Relaxed structures from a DFT study of an O vacancy near the interface of Al2O3 on cation-terminated In0.5Ga0.5As(001)

They can include metastable forms and reference structures, such as a clean host or a free molecule. Learned potentials proposed many of the starting structures, and made any amorphous part.

A periodic cell (Al116As96Ga56H4In56O195), relaxed in HSE06:
523
Lattice="11.849 11.7451 0 -11.849 11.7451 0 0.4268 0.5867 31.418" pbc="T T T"
In -5.331 5.64 0.025
In -5.334 17.377 0.027
Ga -2.765 3.123 0.075
O 7.841 10.542 0.086
O -3.982 10.577 0.131
In -11.349 11.839 0.076
In 0.503 11.848 0.077
Ga -2.765 14.875 0.074
Ga 2.675 3.305 0.241
Ga 2.677 15.056 0.236
In -0.432 6.61 0.272
In -0.445 18.376 0.255
In 6.141 11.779 0.444
In -5.707 11.795 0.462
Ga 2.924 9.163 0.85
Ga -2.879 9.265 0.842
Ga 8.956 9.262 0.822
Ga -8.919 9.16 0.851
As 4.398 4.74 1.524
As 4.401 16.49 1.52
As 7.651 13.532 1.647
As -1.585 16.462 1.643
As -1.587 4.704 1.651
As -4.193 13.545 1.658
As -4.307 7.453 1.76
As 1.551 7.464 1.825
As -10.151 13.405 1.831
As 1.702 13.412 1.83
As -4.309 19.195 1.757
As 1.547 19.208 1.817
As -1.293 10.768 1.875
As 10.543 10.761 1.862
As -7.409 10.623 2.017
As 4.439 10.624 2.013
In 0.058 3.216 3.109
In -5.909 15.008 3.076
In 0.059 14.968 3.103
In 5.942 15.004 3.068
Ga 3.113 6.081 3.195
Ga -2.814 12.104 3.226
Ga 9.031 12.1 3.223
Ga 3.112 17.828 3.192
Ga -2.943 6.066 3.254
In -5.833 8.959 3.285
In 6.014 8.959 3.281
In 0.093 9.112 3.31
Ga -2.942 17.813 3.252
In 0.09 20.858 3.301
Ga -8.827 12.089 3.407
Ga 3.023 12.091 3.404
As 1.697 4.625 4.631
As -4.199 10.532 4.63
As 7.648 10.53 4.628
As 1.698 16.373 4.63
As -1.523 1.837 4.706
As -4.314 4.616 4.691
As -7.497 7.594 4.732
As -1.532 7.575 4.68
As 4.353 7.594 4.733
As -7.369 13.548 4.721
As 4.481 13.55 4.719
As -1.519 13.589 4.706
As -4.312 16.365 4.693
As -1.532 19.323 4.678
As -10.158 10.537 4.79
As 1.697 10.539 4.792
In 0.114 6.123 6.113
Ga -2.874 9.073 6.145
Ga 8.975 9.074 6.144
In -5.796 11.991 6.128
In 6.053 11.992 6.127
In 0.114 17.871 6.111
In 0.054 0.31 6.154
Ga -2.909 3.221 6.192
Ga 3.053 3.219 6.168
In -5.855 6.132 6.16
In 5.995 6.134 6.162
Ga -8.807 9.079 6.236
Ga 3.044 9.079 6.237
In 0.057 12.058 6.152
Ga -2.907 14.969 6.192
Ga 3.053 14.965 6.167
As 1.68 1.748 7.629
As -1.504 4.69 7.617
As 4.405 4.681 7.643
As -4.256 7.619 7.618
As 1.664 7.592 7.647
As 7.595 7.62 7.618
As -7.409 10.563 7.638
As -1.52 10.556 7.613
As 4.442 10.564 7.638
As 10.328 10.554 7.615
As -4.244 13.465 7.646
As 1.682 13.495 7.628
As 7.604 13.464 7.647
As -1.502 16.438 7.617
As 4.405 16.426 7.644
As 1.663 19.337 7.647
In 0.076 3.21 9.099
Ga 3.045 6.139 9.107
Ga -2.867 6.159 9.08
In -5.842 9.079 9.111
In 0.061 9.082 9.087
In 6.009 9.08 9.111
Ga -8.799 12.025 9.094
Ga -2.871 12.005 9.111
Ga 3.052 12.025 9.094
Ga 8.977 12.004 9.112
In -5.84 14.954 9.097
In 0.077 14.957 9.098
In 6.008 14.953 9.098
Ga -2.866 17.906 9.08
Ga 3.044 17.885 9.108
In 0.06 20.826 9.088
As -10.192 10.554 10.545
As 1.659 10.554 10.544
As -4.232 16.441 10.549
As -4.232 4.694 10.552
As 1.659 4.699 10.566
As -1.507 7.602 10.576
As 4.424 7.586 10.574
As -4.238 10.535 10.578
As 7.611 10.534 10.579
As -7.439 13.497 10.567
As -1.5 13.476 10.578
As 4.41 13.497 10.569
As 10.349 13.474 10.579
As 1.658 16.445 10.568
As -1.508 19.348 10.578
As 4.422 19.332 10.575
Ga -2.86 3.235 12.018
Ga 3.032 3.235 12.006
Ga -2.887 9.047 12.041
Ga 8.961 9.046 12.042
Ga 3.007 9.052 11.977
In -5.803 12.054 12.02
In 6.046 12.053 12.023
Ga -2.86 14.984 12.016
Ga 3.03 14.98 12.007
Ga 3.005 20.797 11.979
In -5.801 6.151 12.068
In 0.092 6.156 12.08
In 6.049 6.151 12.068
In 0.09 12.007 12.065
In 11.938 12.006 12.068
In 0.09 17.901 12.081
As -7.451 10.523 13.362
As 4.399 10.521 13.364
As 1.654 1.819 13.487
As -1.485 4.658 13.543
As 4.42 4.669 13.487
As -1.53 10.503 13.499
As 10.317 10.501 13.502
As -4.225 13.56 13.488
As 1.653 13.564 13.489
As 7.625 13.556 13.492
As -1.488 16.405 13.545
As 4.418 16.414 13.488
As -4.2 7.588 13.581
As 1.667 7.65 13.553
As -4.199 19.332 13.582
As 1.663 19.396 13.554
Ga -8.773 12.026 14.769
Ga 3.076 12.025 14.769
Ga 3.06 6.13 14.945
In -5.863 9.149 14.887
In 5.988 9.148 14.889
Ga -2.86 12.048 14.898
Ga 8.988 12.044 14.905
Ga 3.056 17.875 14.944
In -5.872 14.955 14.999
In 5.974 14.951 14.999
In 0.088 3.234 15.09
Ga -2.825 6.073 15.074
In -0.034 9.012 15.055
In 0.085 14.98 15.09
Ga -2.827 17.82 15.08
In -0.04 20.754 15.059
As -10.255 10.716 16.222
As 1.597 10.715 16.226
As -4.398 10.773 16.309
As 7.451 10.767 16.318
As -7.326 13.235 16.336
As 4.521 13.231 16.337
As 4.509 7.58 16.385
As 4.503 19.328 16.381
As 1.768 4.712 16.492
As -1.479 13.36 16.488
As 10.375 13.358 16.488
As -4.211 16.299 16.535
As 7.641 16.296 16.526
As 1.763 16.457 16.493
As -1.45 7.455 16.674
As -1.456 19.2 16.683
Ga 2.903 9.065 17.417
Ga 2.896 20.811 17.415
Ga -3.085 9.12 17.494
Ga 8.758 9.117 17.516
Ga -8.761 14.667 17.641
Ga 3.08 14.663 17.636
In -5.431 6.459 17.792
In 6.418 6.46 17.811
In 0.421 0.518 18.015
In 0.415 12.265 18.012
Ga -2.978 14.58 18.012
Ga 8.874 14.579 18.007
O 1.54 8.009 18.167
O 1.533 19.755 18.165
In 0.498 6.204 18.3
In 6.101 12.144 18.289
In -5.747 12.15 18.284
In 0.495 17.946 18.307
O -4.458 8.168 18.388
O 7.39 8.165 18.419
O 1.635 2.137 18.588
O 1.627 13.885 18.59
O 7.861 13.246 18.928
O -3.994 13.252 18.937
O 4.352 15.082 18.946
H -2.209 3.727 19.024
O -7.495 15.09 18.956
H -2.208 15.469 19.03
O -9.014 10.03 19.091
O 2.846 10.023 19.097
O -3.075 10.165 19.118
O 8.77 10.164 19.136
O 3.403 6.03 19.521
O 3.395 17.763 19.511
Al 1.386 8.992 19.602
O -7.476 12.458 19.603
O 4.368 12.451 19.601
Al 1.374 20.738 19.599
O -6.092 10.264 19.666
O 5.759 10.262 19.691
O 0.748 4.64 19.759
Al 4.606 4.847 19.804
Al -4.603 9.304 19.754
Al 7.249 9.303 19.787
O 0.739 16.386 19.77
Al 4.604 16.586 19.789
O -5.753 17.584 19.801
O 6.089 17.584 19.781
O -0.323 21.096 19.849
O -0.305 9.36 19.857
O -0.188 11.787 19.931
O 11.675 11.776 19.935
Al 1.186 2.976 20.072
Al -1.632 10.648 20.128
Al 10.216 10.649 20.137
Al -7.777 10.798 20.138
Al 1.179 14.72 20.077
Al 4.073 10.795 20.152
O -0.03 6.973 20.465
O -0.032 18.72 20.475
Al -7.439 14.003 20.586
Al 4.409 14.001 20.575
Al 8.05 13.23 20.749
O -0.343 2.512 20.821
Al -3.806 13.236 20.759
O -0.349 14.259 20.831
O -5.541 13.969 20.914
O 6.311 13.959 20.896
O 2.313 20.068 20.94
Al 3.132 6.819 21.003
O 2.304 8.328 20.958
Al 3.13 18.555 20.991
O 2.634 2.945 21.09
O -2.246 12.243 21.117
O 9.612 12.248 21.111
O 2.633 14.688 21.087
Al 0.491 5.528 21.243
O -4.624 8.215 21.189
O 7.23 8.219 21.227
Al -5.617 6.717 21.35
Al -0.804 8.352 21.34
Al 0.483 17.274 21.255
Al -0.812 20.099 21.344
Al 6.235 6.72 21.369
O -2.227 9.539 21.402
O -7.063 15.779 21.388
O 4.791 15.774 21.373
O -2.228 21.302 21.431
O -3.246 14.854 21.51
O 8.608 14.851 21.492
Al -0.393 12.595 21.621
Al 11.466 12.597 21.613
O -8.61 10.628 21.789
O 3.225 10.632 21.803
Al -1.514 3.293 21.939
O -4.468 11.945 21.93
O 7.389 11.945 21.924
Al -5.101 15.449 21.927
Al 6.748 15.441 21.901
O 2.153 5.668 21.991
O 4.585 6.93 21.988
Al -1.518 15.04 21.952
O 2.154 17.412 21.991
O 4.586 18.676 21.977
O -0.854 4.919 22.227
O -7.508 12.95 22.178
O 4.345 12.953 22.169
O -0.864 16.668 22.242
O 6.971 17.19 22.345
Al 3.102 4.091 22.437
O -10.56 12.676 22.382
O 1.281 12.677 22.383
Al 3.102 15.833 22.433
O -4.884 17.201 22.378
O -1.918 7.396 22.467
Al -3.32 8.555 22.486
O 0.377 9.047 22.529
Al 2.195 9.257 22.476
O -1.912 19.155 22.483
Al -3.318 20.314 22.54
O 0.397 20.808 22.502
Al 2.214 20.998 22.454
Al -5.827 12.848 22.616
Al 6.026 12.849 22.604
Al -2.828 11.498 22.802
Al 9.028 11.496 22.801
Al -8.939 12.106 22.821
Al 2.91 12.125 22.811
O -0.943 11.437 23.008
O 10.916 11.451 23.004
O -0.797 2.341 23.254
O -0.807 14.076 23.261
O 6.571 14.45 23.347
O -5.286 14.446 23.368
Al -1.533 6.036 23.486
Al -1.538 17.793 23.505
O 1.644 3.752 23.608
O 2.923 8.103 23.632
O 1.642 15.493 23.603
O 2.924 19.848 23.624
O 4.188 4.756 23.703
O -3.262 9.964 23.655
O 8.591 9.988 23.689
O 4.193 16.507 23.687
Al 1.076 2.068 23.781
Al 3.845 6.562 23.804
O -4.213 7.69 23.826
Al -0.005 10.225 23.812
Al 1.065 13.81 23.785
Al 3.841 18.308 23.789
Al 0.025 21.986 23.776
O 8.894 12.915 23.946
O -4.184 19.461 23.894
Al -4.526 5.986 24.031
O -2.963 12.902 23.958
O 1.856 22.086 24.044
O 1.824 10.324 24.071
Al -4.562 17.768 24.072
O -2.86 5.18 24.24
O -2.871 16.956 24.268
O -0.066 6.362 24.441
O -5.637 12.211 24.384
O 6.211 12.225 24.373
O -9.017 13.028 24.361
O 2.83 13.037 24.355
O -0.046 18.106 24.434
Al -4.468 13.518 24.597
Al 7.386 13.526 24.578
Al 1.215 5.112 24.723
O 5.328 6.824 24.715
Al 1.223 16.85 24.723
O 5.305 18.554 24.735
Al -1.508 13.441 24.918
Al 10.349 13.452 24.899
Al -3.638 8.946 25.086
Al 2.431 8.969 25.095
Al 2.447 20.73 25.082
O 0.275 1.468 25.23
O 2.657 5.948 25.245
Al 8.252 8.992 25.176
O -0.794 9.564 25.235
O 0.271 13.207 25.234
Al -6.782 16.384 25.243
Al 5.065 16.437 25.241
O 6.829 16.542 25.238
O 2.668 17.683 25.245
O -0.733 21.315 25.204
O -5.027 16.534 25.251
O -5.457 9.552 25.392
O 6.374 9.579 25.412
O -2.345 7.575 25.547
O -2.276 19.348 25.562
Al -3.29 4.151 25.719
Al -0.419 7.774 25.702
Al -3.288 15.9 25.719
Al -0.386 19.514 25.699
O -1.585 3.371 25.797
O -1.58 15.119 25.797
Al -6.416 8.164 25.885
Al 5.431 8.17 25.879
Al -5.725 11.234 25.865
Al 6.112 11.256 25.855
Al -8.117 13.206 25.883
Al 3.722 13.24 25.879
O -3.975 14.27 26.05
O 7.869 14.265 26.043
O -7.194 14.768 25.969
O 4.64 14.809 25.964
O 1.27 8.315 26.213
O 3.754 8.742 26.217
O 1.296 20.065 26.208
O 3.768 20.509 26.204
O 1.059 4.309 26.305
O -2.066 12.26 26.296
O 9.792 12.257 26.283
O 1.068 16.055 26.308
O -7.231 11.812 26.546
O 4.622 11.855 26.546
Al 10.402 10.544 26.627
O -3.223 9.712 26.679
Al -1.53 10.518 26.691
Al 0.784 1.072 26.832
Al 0.771 12.806 26.837
O 4.537 5.354 26.894
O 4.555 17.129 26.908
Al 2.638 5.106 27.013
Al 2.649 16.859 27.011
O -0.661 18.303 27.049
Al -2.423 18.407 27.044
O 0.31 22.937 27.046
Al -0.401 3.672 27.096
O -0.692 6.572 27.051
Al -2.454 6.667 27.051
O 6.539 7.445 27.092
O -5.254 7.487 27.085
O 0.28 11.188 27.06
O -9.414 13.238 27.122
O 2.423 13.25 27.118
Al -0.395 15.424 27.097
O 7.004 12.037 27.219
O -4.863 12.063 27.218
O -3.123 5.069 27.252
O -3.115 16.814 27.253
Al -3.36 13.055 27.385
Al 8.493 13.055 27.379
Al 2.623 8.091 27.596
Al 2.642 19.846 27.585
Al -6.982 15.41 27.734
Al 4.872 15.434 27.733
O -0.264 2.071 27.873
O -0.266 13.824 27.876
O 1.934 6.451 27.973
Al 7.613 8.802 27.985
Al -4.19 8.859 28.022
O 1.96 18.207 27.977
Al 5.577 6.327 28.137
Al 5.616 18.1 28.13
O -1.004 21.213 28.143
O 3.119 3.811 28.208
O -0.996 9.466 28.205
O 3.124 15.571 28.207
Al 5.433 12.14 28.345
Al 0.278 6.21 28.445
O 4.159 7.547 28.435
O -5.76 9.724 28.442
O 6.063 9.69 28.445
Al -6.404 12.12 28.357
Al 0.304 17.958 28.448
O 4.196 19.327 28.406
O -2.964 7.484 28.46
O -6.917 13.845 28.475
O 4.934 13.864 28.466
O -3.101 14.446 28.527
O 8.743 14.451 28.515
O -5.593 16.372 28.481
O 6.266 16.391 28.484
O -2.965 19.204 28.454
Al 0.403 10.414 28.605
Al 0.403 22.148 28.591
O -0.076 4.498 28.689
O 1.995 9.534 28.68
Al -3.848 15.997 28.717
Al 8.003 15.998 28.72
O -0.065 16.25 28.693
O 1.994 21.275 28.675
Al -8.743 13.701 28.76
Al 3.103 13.717 28.752
O -2.582 12.096 28.854
O 9.265 12.109 28.851
O -8.11 11.905 29.143
O 3.735 11.918 29.136
Al -1.207 13.123 29.244
Al 10.65 13.112 29.245
Al -1.835 8.489 29.448
Al -6.624 8.581 29.426
Al 5.201 8.554 29.433
O 8.473 9.539 29.403
Al -1.844 20.244 29.406
O -3.376 9.532 29.494
O -0.384 7.197 29.676
Al 8.071 11.173 29.735
O -0.044 11.758 29.725
O -0.365 18.973 29.654
O -0.044 23.485 29.714
O -5.648 7.128 29.756
O 6.185 7.106 29.759
Al -8.797 10.477 29.756
Al 3.058 10.485 29.752
Al -3.757 11.18 29.784
O -5.315 12.04 29.841
O 6.522 12.045 29.819
O 1.734 2.12 29.913
O 1.74 13.878 29.915
Al 0.657 3.529 30.019
Al 0.657 15.28 30.024
O -3.533 4.764 30.444
O -3.539 16.507 30.442
O -0.944 2.668 30.554
O -7.646 9.386 30.58
O 4.198 9.387 30.584
O -0.946 14.422 30.557
H -7.705 14.984 30.691
H 4.15 14.993 30.688
O 1.503 4.632 31.073
O 1.505 16.386 31.075
O -1.424 20.55 31.139
O -1.401 8.794 31.178
O -9.683 10.774 31.242
O 2.169 10.783 31.238
